Relaxed crystal structures

MgScGaO4 (P2/m), relaxed in r2SCAN:
{"group": "P2/m", "cell": {"a": 5.71, "b": 3.263, "c": 8.643, "beta": 102.9}, "sites": [["Sc", "1a", 0, 0, 0], ["Sc", "1e", 0.5, 0.5, 0], ["Ga", "2m", 0.2111, 0, 0.6455], ["Mg", "2n", 0.7176, 0.5, 0.651], ["O", "2m", 0.2944, 0, 0.8742], ["O", "2n", 0.791, 0.5, 0.8863], ["O", "2m", 0.119, 0, 0.3863], ["O", "2n", 0.6374, 0.5, 0.3844]]}

ZnSc3Ga3O10 (P2/m), relaxed in r2SCAN:
{"group": "P2/m", "cell": {"a": 5.685, "b": 3.275, "c": 20.38, "beta": 95.68}, "sites": [["Sc", "1a", 0, 0, 0], ["Sc", "1e", 0.5, 0.5, 0], ["Sc", "2m", 0.1024, 0, 0.285], ["Sc", "2n", 0.6039, 0.5, 0.2943], ["Ga", "2m", 0.3872, 0, 0.1451], ["Ga", "2n", 0.8831, 0.5, 0.1452], ["Ga", "2m", 0.1801, 0, 0.5614], ["Zn", "2n", 0.6888, 0.5, 0.5676], ["O", "2m", 0.3468, 0, 0.0481], ["O", "2n", 0.855, 0.5, 0.0498], ["O", "2m", 0.0554, 0, 0.1494], ["O", "2n", 0.5491, 0.5, 0.1411], ["O", "2m", 0.4303, 0, 0.2415], ["O", "2n", 0.9062, 0.5, 0.2408], ["O", "2m", 0.2037, 0, 0.6571], ["O", "2n", 0.7222, 0.5, 0.6647], ["O", "2m", 0.1501, 0, 0.4564], ["O", "2n", 0.66, 0.5, 0.4446]]}

ZnSc3GaAl2O10 (P2/m), relaxed in r2SCAN:
{"group": "P2/m", "cell": {"a": 5.612, "b": 3.234, "c": 20.21, "beta": 95.68}, "sites": [["Sc", "1a", 0, 0, 0], ["Sc", "1e", 0.5, 0.5, 0], ["Sc", "2m", 0.1014, 0, 0.2798], ["Sc", "2n", 0.603, 0.5, 0.289], ["Al", "2m", 0.3868, 0, 0.1424], ["Al", "2n", 0.8821, 0.5, 0.1426], ["Ga", "2m", 0.1801, 0, 0.5639], ["Zn", "2n", 0.6903, 0.5, 0.5707], ["O", "2m", 0.3481, 0, 0.0495], ["O", "2n", 0.8545, 0.5, 0.0507], ["O", "2m", 0.0538, 0, 0.1453], ["O", "2n", 0.549, 0.5, 0.1397], ["O", "2m", 0.4279, 0, 0.235], ["O", "2n", 0.9056, 0.5, 0.2343], ["O", "2m", 0.2043, 0, 0.661], ["O", "2n", 0.7224, 0.5, 0.6686], ["O", "2m", 0.1507, 0, 0.4554], ["O", "2n", 0.6593, 0.5, 0.443]]}

ZnSc5GaAl4O16 (P2/m), relaxed in r2SCAN:
{"group": "P2/m", "cell": {"a": 5.608, "b": 3.233, "c": 31.538, "beta": 93.71}, "sites": [["Sc", "1a", 0, 0, 0], ["Sc", "1e", 0.5, 0.5, 0], ["Sc", "2m", 0.0649, 0, 0.1769], ["Sc", "2n", 0.5672, 0.5, 0.1867], ["Sc", "2m", 0.1309, 0, 0.3574], ["Sc", "2n", 0.635, 0.5, 0.3674], ["Al", "2m", 0.6966, 0, 0.0913], ["Al", "2n", 0.2027, 0.5, 0.0909], ["Al", "2m", 0.4344, 0, 0.2724], ["Al", "2n", 0.933, 0.5, 0.272], ["Ga", "2m", 0.1713, 0, 0.5403], ["Zn", "2n", 0.6835, 0.5, 0.5462], ["O", "2m", 0.6814, 0, 0.0316], ["O", "2n", 0.175, 0.5, 0.0324], ["O", "2m", 0.0317, 0, 0.0932], ["O", "2n", 0.5337, 0.5, 0.089], ["O", "2m", 0.711, 0, 0.1506], ["O", "2n", 0.2329, 0.5, 0.1493], ["O", "2m", 0.395, 0, 0.2138], ["O", "2n", 0.9253, 0.5, 0.2134], ["O", "2m", 0.103, 0, 0.2767], ["O", "2n", 0.5989, 0.5, 0.2677], ["O", "2m", 0.4715, 0, 0.3309], ["O", "2n", 0.9336, 0.5, 0.3305], ["O", "2m", 0.1767, 0, 0.6023], ["O", "2n", 0.7024, 0.5, 0.6084], ["O", "2m", 0.1587, 0, 0.4722], ["O", "2n", 0.6649, 0.5, 0.4623]]}

ScAlO3 (Pnma), relaxed in r2SCAN:
{"group": "Pnma", "cell": {"a": 11.365, "b": 3.231, "c": 5.601}, "sites": [["Sc", "4c", 0.9827, 0.25, 0.2519], ["Al", "4c", 0.2517, 0.25, 0.5852], ["O", "4c", 0.263, 0.25, 0.2523], ["O", "4c", 0.0897, 0.25, 0.5644], ["O", "4c", 0.4137, 0.25, 0.5994]]}

ZnSc5GaAl4O16 (C2/m), relaxed in r2SCAN:
{"group": "C2/m", "cell": {"a": 62.661, "b": 3.237, "c": 5.616, "beta": 91.39}, "sites": [["Sc", "4i", 0.7468, 0, 0.7511], ["Sc", "4i", 0.8374, 0, 0.7716], ["Sc", "4i", 0.3437, 0, 0.2769], ["Sc", "4i", 0.9283, 0, 0.7978], ["Sc", "4i", 0.4337, 0, 0.2981], ["Al", "4i", 0.7956, 0, 0.0975], ["Al", "4i", 0.295, 0, 0.5974], ["Al", "4i", 0.886, 0, 0.4517], ["Al", "4i", 0.3856, 0, 0.9515], ["Ga", "4i", 0.0202, 0, 0.8489], ["Zn", "4i", 0.5232, 0, 0.3394], ["O", "4i", 0.7662, 0, 0.0686], ["O", "4i", 0.2656, 0, 0.6036], ["O", "4i", 0.7977, 0, 0.7654], ["O", "4i", 0.2929, 0, 0.264], ["O", "4i", 0.8249, 0, 0.1197], ["O", "4i", 0.3243, 0, 0.5842], ["O", "4i", 0.8567, 0, 0.465], ["O", "4i", 0.3562, 0, 0.9288], ["O", "4i", 0.8883, 0, 0.7849], ["O", "4i", 0.3833, 0, 0.2835], ["O", "4i", 0.9153, 0, 0.4424], ["O", "4i", 0.415, 0, 0.9827], ["O", "4i", 0.0512, 0, 0.8755], ["O", "4i", 0.5544, 0, 0.3516], ["O", "4i", 0.9861, 0, 0.8271], ["O", "4i", 0.481, 0, 0.3163]]}

KScO2 (R-3m), relaxed in PBEsol:
{"group": "R-3m", "cell": {"a": 3.199, "c": 18.17}, "sites": [["K", "3a", 0, 0, 0], ["Sc", "3b", 0, 0, 0.5], ["O", "6c", 0, 0, 0.2262]]}

ZnSc5GaAl4O16 (P21/m), relaxed in r2SCAN:
{"group": "P2_1/m", "cell": {"a": 5.613, "b": 3.23, "c": 31.598, "beta": 93.36}, "sites": [["Sc", "2e", 0.7464, 0.75, 0.994], ["Sc", "2e", 0.809, 0.75, 0.1746], ["Sc", "2e", 0.3106, 0.25, 0.1857], ["Sc", "2e", 0.8707, 0.75, 0.3588], ["Sc", "2e", 0.3671, 0.25, 0.3628], ["Al", "2e", 0.4452, 0.75, 0.0905], ["Al", "2e", 0.9442, 0.25, 0.0895], ["Al", "2e", 0.1715, 0.75, 0.2705], ["Al", "2e", 0.6755, 0.25, 0.2703], ["Ga", "2e", 0.5737, 0.75, 0.4551], ["Zn", "2e", 0.0664, 0.25, 0.4572], ["O", "2e", 0.4457, 0.75, 0.0323], ["O", "2e", 0.9115, 0.25, 0.0311], ["O", "2e", 0.779, 0.75, 0.0946], ["O", "2e", 0.2757, 0.25, 0.0855], ["O", "2e", 0.451, 0.75, 0.1489], ["O", "2e", 0.9831, 0.25, 0.148], ["O", "2e", 0.1379, 0.75, 0.2124], ["O", "2e", 0.6665, 0.25, 0.2114], ["O", "2e", 0.8412, 0.75, 0.2739], ["O", "2e", 0.3404, 0.25, 0.2669], ["O", "2e", 0.2029, 0.75, 0.3288], ["O", "2e", 0.6803, 0.25, 0.3294], ["O", "2e", 0.5485, 0.75, 0.395], ["O", "2e", 0.0432, 0.25, 0.3918], ["O", "2e", 0.8916, 0.75, 0.4682], ["O", "2e", 0.4214, 0.25, 0.4659]]}

ZnSc3GaAl2O10 (C2/c), relaxed in r2SCAN:
{"group": "C2/c", "cell": {"a": 40.412, "b": 6.488, "c": 5.596, "beta": 95.19}, "sites": [["Sc", "8f", 0.255, 0.3728, 0.7535], ["Sc", "8f", 0.3876, 0.8709, 0.8426], ["Sc", "8f", 0.3946, 0.3782, 0.8391], ["Al", "8f", 0.3208, 0.3739, 0.1293], ["Al", "8f", 0.3202, 0.8768, 0.1275], ["Ga", "8f", 0.4631, 0.8785, 0.5592], ["Zn", "8f", 0.4681, 0.3715, 0.5615], ["O", "8f", 0.2744, 0.8885, 0.088], ["O", "8f", 0.2752, 0.3605, 0.1123], ["O", "8f", 0.3241, 0.8751, 0.7976], ["O", "8f", 0.3168, 0.3738, 0.7916], ["O", "8f", 0.3663, 0.3856, 0.1495], ["O", "8f", 0.3663, 0.8642, 0.1693], ["O", "8f", 0.4161, 0.8801, 0.5307], ["O", "8f", 0.4168, 0.3682, 0.5182], ["O", "8f", 0.4743, 0.3605, 0.9135], ["O", "8f", 0.4732, 0.8908, 0.8868]]}

ZnSc3GaAl2O10 (P21/c), relaxed in r2SCAN:
{"group": "P2_1/c", "cell": {"a": 20.022, "b": 6.494, "c": 5.608, "beta": 95.11}, "sites": [["Sc", "4e", 0.0108, 0.1226, 0.7546], ["Sc", "4e", 0.2746, 0.6253, 0.8373], ["Sc", "4e", 0.2925, 0.1237, 0.8428], ["Al", "4e", 0.1427, 0.1251, 0.1285], ["Al", "4e", 0.1408, 0.6256, 0.1256], ["Ga", "4e", 0.4368, 0.1218, 0.5563], ["Zn", "4e", 0.4272, 0.629, 0.5617], ["O", "4e", 0.0491, 0.6394, 0.0855], ["O", "4e", 0.0506, 0.1089, 0.1139], ["O", "4e", 0.1506, 0.6251, 0.7947], ["O", "4e", 0.1331, 0.1241, 0.7917], ["O", "4e", 0.2345, 0.1422, 0.1484], ["O", "4e", 0.233, 0.6069, 0.1687], ["O", "4e", 0.339, 0.1122, 0.515], ["O", "4e", 0.3294, 0.6346, 0.5311], ["O", "4e", 0.4402, 0.1302, 0.8898], ["O", "4e", 0.4563, 0.6239, 0.9033]]}

ZnSc3GaAl2O10 (Cm), relaxed in r2SCAN:
{"group": "Cm", "cell": {"a": 5.618, "b": 9.732, "c": 20.028, "beta": 95.36}, "sites": [["Sc", "2a", 0.0048, 0, 0.0145], ["Sc", "4b", 0.9977, 0.3333, 0.9931], ["Sc", "2a", 0.0959, 0, 0.298], ["Sc", "4b", 0.0933, 0.3349, 0.2767], ["Sc", "2a", 0.9042, 0, 0.7249], ["Sc", "4b", 0.9077, 0.3308, 0.7123], ["Al", "2a", 0.3817, 0, 0.1428], ["Al", "4b", 0.3806, 0.3326, 0.1428], ["Al", "2a", 0.621, 0, 0.859], ["Al", "4b", 0.619, 0.3344, 0.859], ["Zn", "2a", 0.8039, 0, 0.4332], ["Ga", "4b", 0.8107, 0.3309, 0.4309], ["Ga", "2a", 0.1834, 0, 0.5705], ["Zn", "4b", 0.1868, 0.3345, 0.5643], ["O", "2a", 0.0431, 0, 0.1305], ["O", "4b", 0.0501, 0.3337, 0.1496], ["O", "2a", 0.3734, 0, 0.0506], ["O", "4b", 0.3387, 0.3215, 0.0506], ["O", "2a", 0.385, 0, 0.2345], ["O", "4b", 0.4243, 0.3447, 0.2344], ["O", "2a", 0.9487, 0, 0.8483], ["O", "4b", 0.9552, 0.3331, 0.8646], ["O", "2a", 0.6725, 0, 0.9509], ["O", "4b", 0.6392, 0.3447, 0.9508], ["O", "2a", 0.5714, 0, 0.7665], ["O", "4b", 0.5982, 0.3262, 0.7666], ["O", "2a", 0.7564, 0, 0.3326], ["O", "4b", 0.7881, 0.3218, 0.3349], ["O", "2a", 0.157, 0, 0.4277], ["O", "4b", 0.1385, 0.3245, 0.4478], ["O", "2a", 0.2136, 0, 0.6643], ["O", "4b", 0.2271, 0.3376, 0.6657], ["O", "2a", 0.8648, 0, 0.5422], ["O", "4b", 0.8349, 0.3445, 0.5443]]}
